Relaxed structures: Fd-3m HfMo2(100) on I4/mmm Mn2Au(001)

2 cells of HfMo2(100) on 5 of Mn2Au(001), with [010] along [2-10]; the film is strained by −1.9% and −1.9% in the plane and +2.1% along its normal. The learned potential PET-MAD placed the film on the substrate, for up to three pairs of terminations. DFT then relaxed up to 6 Å on each side of the interface, with the rest of the substrate held and the rest of the film rigid, and the same atoms of each slab alone.

The interface (15 Au, 14 Hf, 30 Mn and 28 Mo atoms), relaxed in r2SCAN+rVV10:
87
Lattice="3.3062 6.6124 0 -6.6124 3.3062 0 0 0 38.4" pbc="T T F"
Au -1.653 1.653 6.781
Au -4.959 4.959 6.781
Au -1.653 4.959 6.781
Au 1.653 4.959 6.781
Au -1.653 8.265 6.781
Mn 0 0 8.207
Mn -3.306 3.306 8.207
Mn 0 3.306 8.207
Mn -3.306 6.612 8.207
Mn 0 6.612 8.207
Mn -1.653 1.653 9.582
Mn -4.959 4.959 9.582
Mn -1.653 4.959 9.582
Mn 1.653 4.959 9.582
Mn -1.653 8.265 9.582
Au 0 0 11.008
Au -3.306 3.306 11.008
Au 0 3.306 11.008
Au -3.306 6.612 11.008
Au 0 6.612 11.008
Mn -1.653 1.653 12.434
Mn -4.959 4.959 12.434
Mn -1.653 4.959 12.434
Mn 1.653 4.959 12.434
Mn -1.653 8.265 12.434
Mn -6.6 3.311 13.792
Mn -3.321 3.299 13.793
Mn 0.001 3.319 13.794
Mn -3.307 6.61 13.792
Mn -0.001 6.6 13.796
Au -1.65 1.655 15.186
Au -4.95 4.974 15.223
Au -1.688 4.957 15.208
Au 1.688 4.956 15.208
Au -1.669 8.246 15.222
Mn -6.597 3.321 16.618
Mn -3.329 3.283 16.617
Mn -0.004 3.337 16.594
Mn 0.006 6.585 16.584
Mn -3.308 6.606 16.689
Mn -1.64 1.657 17.935
Mn 1.82 4.901 18.049
Mn -1.828 4.998 18.046
Mn -4.965 4.943 18.137
Mn -1.667 8.282 18.132
Mo 0.003 3.408 19.298
Mo -0.019 6.535 19.27
Mo -3.322 3.429 19.518
Mo -3.295 9.756 19.518
Hf -3.299 6.589 20.203
Hf -1.645 1.627 20.8
Mo -5.29 4.489 21.258
Mo -1.301 8.669 21.255
Mo 0.485 3.717 21.547
Mo -0.457 6.122 21.513
Hf -2.496 4.092 22.409
Hf 2.52 5.759 22.413
Mo -4.51 6.144 23.34
Mo -2.069 7.009 23.329
Mo -0.356 2.02 23.41
Mo 0.379 7.824 23.404
Hf -4.945 3.269 24.262
Hf 0.012 4.926 24.334
Mo -2.052 2.857 25.278
Mo -2.879 5.336 25.279
Mo 2.08 6.989 25.279
Mo -3.706 7.816 25.278
Hf 0.841 2.444 26.24
Hf -0.812 7.403 26.24
Mo -3.701 3.684 27.186
Mo -1.225 4.509 27.184
Mo 1.258 5.337 27.186
Mo -2.879 9.468 27.184
Hf -1.636 1.619 28.154
Hf -3.289 6.579 28.154
Mo 0.43 3.689 29.078
Mo -5.354 4.51 29.075
Mo -0.395 6.163 29.075
Mo -1.223 8.648 29.078
Hf -2.463 4.102 30.016
Hf 2.496 5.755 30.016
Mo -0.432 2.021 30.991
Mo -4.491 6.185 30.996
Mo -2.085 6.98 30.991
Mo 0.468 7.838 30.996
Hf -4.952 3.284 31.744
Hf 0.007 4.937 31.744

The strained slab of Fd-3m HfMo2(100) alone (14 Hf and 28 Mo atoms), relaxed in r2SCAN+rVV10:
42
Lattice="3.3062 6.6124 0 -6.6124 3.3062 0 0 0 25.6" pbc="T T F"
Mo -1.414 4.444 6.662
Mo -3.07 9.402 6.668
Mo -3.494 3.75 6.839
Mo 1.463 5.402 6.829
Hf -1.637 1.614 7.614
Hf -3.291 6.574 7.614
Mo 0.416 3.653 8.507
Mo -5.384 4.522 8.51
Mo -0.424 6.174 8.507
Mo -1.237 8.611 8.51
Hf -2.47 4.091 9.52
Hf 2.487 5.744 9.518
Mo -0.407 2.023 10.459
Mo -4.532 6.158 10.464
Mo -2.06 6.984 10.459
Mo 0.427 7.813 10.464
Hf -4.95 3.265 11.427
Hf 0.009 4.918 11.427
Mo -2.058 2.851 12.391
Mo -2.885 5.33 12.393
Mo 2.075 6.984 12.393
Mo -3.711 7.811 12.391
Hf 0.835 2.438 13.353
Hf -0.818 7.397 13.353
Mo -3.707 3.678 14.299
Mo -1.231 4.503 14.298
Mo 1.252 5.331 14.299
Mo -2.884 9.462 14.298
Hf -1.642 1.613 15.268
Hf -3.295 6.573 15.268
Mo 0.425 3.683 16.192
Mo -5.36 4.504 16.188
Mo -0.401 6.157 16.188
Mo -1.228 8.642 16.192
Hf -2.469 4.096 17.129
Hf 2.49 5.749 17.129
Mo -0.438 2.015 18.105
Mo -4.497 6.179 18.11
Mo -2.091 6.974 18.105
Mo 0.462 7.832 18.11
Hf -4.958 3.278 18.858
Hf 0.001 4.931 18.858

The interface (15 Au, 14 Hf, 30 Mn and 28 Mo atoms), relaxed in r2SCAN+rVV10:
87
Lattice="3.3062 6.6124 0 -6.6124 3.3062 0 0 0 38.4" pbc="T T F"
Au -1.653 1.653 6.62
Au -4.959 4.959 6.62
Au -1.653 4.959 6.62
Au 1.653 4.959 6.62
Au -1.653 8.265 6.62
Mn 0 0 8.046
Mn -3.306 3.306 8.046
Mn 0 3.306 8.046
Mn -3.306 6.612 8.046
Mn 0 6.612 8.046
Mn -1.653 1.653 9.421
Mn -4.959 4.959 9.421
Mn -1.653 4.959 9.421
Mn 1.653 4.959 9.421
Mn -1.653 8.265 9.421
Au 0 0 10.847
Au -3.306 3.306 10.847
Au 0 3.306 10.847
Au -3.306 6.612 10.847
Au 0 6.612 10.847
Mn -1.653 1.653 12.273
Mn -4.959 4.959 12.273
Mn -1.653 4.959 12.273
Mn 1.653 4.959 12.273
Mn -1.653 8.265 12.273
Mn -0.042 3.27 13.639
Mn 0.032 6.626 13.616
Mn -3.306 6.665 13.648
Mn -3.283 3.316 13.666
Mn -3.31 9.867 13.67
Au -5.007 4.944 15.01
Au -1.607 5.038 14.985
Au -1.709 1.581 15.13
Au 1.579 4.944 15.073
Au -1.49 8.269 15.153
Mn -0.146 3.352 16.417
Mn -3.285 6.588 16.358
Mn -3.285 9.753 16.489
Mn -3.178 3.574 16.553
Mn -0.083 6.447 16.748
Mn -5.277 5.121 17.662
Mn -1.532 1.628 17.922
Mn 1.659 4.574 17.892
Mn -1.038 8.594 18.053
Mn -1.397 4.309 18.533
Mo -2.527 6.603 18.884
Mo -3.336 9.781 19.16
Hf 0.459 6.213 19.785
Hf -4.18 4.351 19.892
Mo 0.166 3.094 20.344
Mo -2.215 2.331 20.497
Mo -4.068 7.41 20.61
Mo -1.57 8.203 20.704
Hf -1.887 5.223 21.604
Hf -0.269 0.336 21.759
Mo 0.951 4.805 22.522
Mo -3.937 3.17 22.579
Mo -4.815 5.686 22.556
Mo 0.139 7.324 22.583
Hf -1.079 2.774 23.52
Hf -2.76 7.73 23.539
Mo -5.631 4.02 24.495
Mo -3.151 4.84 24.496
Mo -0.678 5.653 24.48
Mo 1.791 6.485 24.503
Hf -3.569 1.942 25.462
Hf 1.391 3.595 25.462
Mo -0.677 1.529 26.422
Mo -1.503 4.008 26.424
Mo -2.33 6.488 26.422
Mo -3.157 8.967 26.424
Hf -4.386 4.428 27.367
Hf 0.573 6.082 27.367
Mo 0.157 3.184 28.301
Mo -1.496 8.143 28.301
Mo -2.333 2.353 28.355
Mo -3.986 7.312 28.355
Hf -0.244 0.298 29.266
Hf -1.897 5.257 29.266
Mo -3.98 3.189 30.267
Mo 0.979 4.842 30.267
Mo -4.807 5.655 30.271
Mo 0.153 7.308 30.271
Hf -1.051 2.784 31.031
Hf -2.704 7.743 31.031
Mo -5.642 4.008 31.809
Mo -0.683 5.662 31.809

The strained slab of Fd-3m HfMo2(100) alone (14 Hf and 28 Mo atoms), relaxed in r2SCAN+rVV10:
42
Lattice="3.3062 6.6124 0 -6.6124 3.3062 0 0 0 25.92" pbc="T T F"
Mo -2.633 6.831 6.526
Mo -0.484 0.392 6.726
Hf -4.667 4.628 7.353
Hf 0.316 6.29 7.354
Mo -2.479 2.455 8.135
Mo -0.133 3.234 8.127
Mo -4.276 7.557 8.08
Mo -1.764 8.396 8.076
Hf -2.177 5.459 9.114
Hf -0.519 0.478 9.307
Mo -4.21 3.374 10.079
Mo 0.698 5.01 10.078
Mo -5.066 5.869 10.11
Mo -0.115 7.523 10.107
Hf -1.346 2.966 11.062
Hf -3.001 7.917 11.051
Mo -5.874 4.192 12.027
Mo -3.407 5.032 12.021
Mo -0.937 5.856 12.011
Mo 1.54 6.665 12.034
Hf -3.823 2.131 12.994
Hf 1.137 3.784 12.994
Mo -0.931 1.717 13.954
Mo -1.757 4.197 13.956
Mo -2.584 6.677 13.954
Mo -3.41 9.156 13.956
Hf -4.64 4.617 14.899
Hf 0.319 6.27 14.899
Mo -0.097 3.373 15.833
Mo -1.75 8.332 15.833
Mo -2.587 2.541 15.887
Mo -4.24 7.5 15.887
Hf -0.498 0.486 16.797
Hf -2.151 5.445 16.797
Mo -4.234 3.377 17.799
Mo 0.725 5.03 17.799
Mo -5.061 5.843 17.803
Mo -0.101 7.497 17.803
Hf -1.305 2.972 18.563
Hf -2.958 7.931 18.563
Mo -5.896 4.197 19.341
Mo -0.937 5.85 19.341

The interface (15 Au, 14 Hf, 30 Mn and 28 Mo atoms), relaxed in r2SCAN+rVV10:
87
Lattice="3.3062 6.6124 0 -6.6124 3.3062 0 0 0 38.4" pbc="T T F"
Au -1.653 1.653 6.831
Au -4.959 4.959 6.831
Au -1.653 4.959 6.831
Au 1.653 4.959 6.831
Au -1.653 8.265 6.831
Mn 0 0 8.257
Mn -3.306 3.306 8.257
Mn 0 3.306 8.257
Mn -3.306 6.612 8.257
Mn 0 6.612 8.257
Mn -1.653 1.653 9.632
Mn -4.959 4.959 9.632
Mn -1.653 4.959 9.632
Mn 1.653 4.959 9.632
Mn -1.653 8.265 9.632
Au 0 0 11.058
Au -3.306 3.306 11.058
Au 0 3.306 11.058
Au -3.306 6.612 11.058
Au 0 6.612 11.058
Mn -1.653 1.653 12.484
Mn -4.959 4.959 12.484
Mn -1.653 4.959 12.484
Mn 1.653 4.959 12.484
Mn -1.653 8.265 12.484
Mn -0.029 0.04 13.844
Mn 0.013 3.249 13.832
Mn -3.311 3.305 13.821
Mn -3.271 6.585 13.872
Mn -0.051 6.627 13.866
Au 1.632 4.939 15.149
Au -1.761 1.772 15.319
Au -1.667 4.852 15.324
Au -1.653 8.366 15.324
Au -4.873 4.799 15.351
Mn 0.161 3.234 16.505
Mn 3.073 6.618 16.532
Mn -3.298 6.562 16.601
Mn -0.023 6.657 16.596
Mn -3.273 3.302 17.309
Mn 1.615 4.936 17.865
Mn -1.365 5.279 18.192
Mn -1.914 7.961 18.184
Mn -0.458 2.816 18.644
Mn -6.003 3.912 18.579
Hf -4.141 5.852 19.329
Hf 0.926 7.429 19.287
Mo -4.483 2.889 20.216
Mo -2.064 3.758 20.231
Mo -3.633 8.712 20.218
Mo 0.399 4.58 20.252
Hf 0.036 1.67 21.237
Hf -1.624 6.639 21.159
Mo -2.865 2.079 22.144
Mo -3.684 4.57 22.148
Mo 1.269 6.218 22.142
Mo -4.505 7.053 22.152
Hf -0.799 4.157 23.115
Hf -2.444 9.106 23.115
Mo -1.215 1.254 24.072
Mo -5.337 5.393 24.073
Mo -2.859 6.22 24.07
Mo -0.382 7.041 24.071
Hf -3.273 3.324 25.04
Hf 1.686 4.977 25.04
Mo -0.382 2.91 26
Mo -6.168 3.736 26.002
Mo -1.208 5.389 26.002
Mo -2.035 7.87 26
Hf -4.101 5.806 26.953
Hf 0.858 7.459 26.953
Mo -4.514 2.911 27.911
Mo -2.031 3.738 27.911
Mo 0.445 4.564 27.911
Mo -3.684 8.697 27.911
Hf 0.036 1.674 28.852
Hf -1.617 6.634 28.852
Mo -2.862 2.085 29.836
Mo -3.685 4.565 29.834
Mo 1.274 6.218 29.834
Mo -4.515 7.044 29.836
Hf -0.794 4.156 30.716
Hf -2.447 9.115 30.716
Mo -1.043 1.317 31.62
Mo -5.506 5.341 31.639
Mo -2.697 6.276 31.62
Mo -0.547 6.994 31.639

The strained slab of Fd-3m HfMo2(100) alone (14 Hf and 28 Mo atoms), relaxed in r2SCAN+rVV10:
42
Lattice="3.3062 6.6124 0 -6.6124 3.3062 0 0 0 25.6" pbc="T T F"
Hf -4.158 5.853 6.733
Hf 0.843 7.385 6.729
Mo -4.553 2.889 7.411
Mo -2.054 3.723 7.407
Mo 0.306 4.516 7.46
Mo -3.622 8.721 7.465
Hf -0.001 1.655 8.453
Hf -1.654 6.612 8.453
Mo -2.894 2.067 9.374
Mo -3.72 4.546 9.374
Mo 1.245 6.185 9.354
Mo -4.551 7.037 9.356
Hf -0.833 4.13 10.301
Hf -2.473 9.094 10.303
Mo -1.242 1.24 11.286
Mo -5.372 5.369 11.288
Mo -2.892 6.195 11.287
Mo -0.413 7.026 11.287
Hf -3.305 3.305 12.246
Hf 1.654 4.958 12.246
Mo -0.414 2.892 13.206
Mo -6.199 3.718 13.208
Mo -1.24 5.371 13.208
Mo -2.067 7.851 13.206
Hf -4.133 5.787 14.159
Hf 0.826 7.44 14.159
Mo -4.546 2.892 15.117
Mo -2.063 3.719 15.117
Mo 0.413 4.545 15.117
Mo -3.716 8.679 15.117
Hf 0.004 1.656 16.057
Hf -1.649 6.615 16.057
Mo -2.893 2.066 17.042
Mo -3.717 4.546 17.04
Mo 1.242 6.199 17.04
Mo -4.547 7.025 17.042
Hf -0.825 4.137 17.922
Hf -2.479 9.097 17.922
Mo -1.075 1.298 18.826
Mo -5.538 5.322 18.845
Mo -2.728 6.257 18.826
Mo -0.579 6.975 18.845
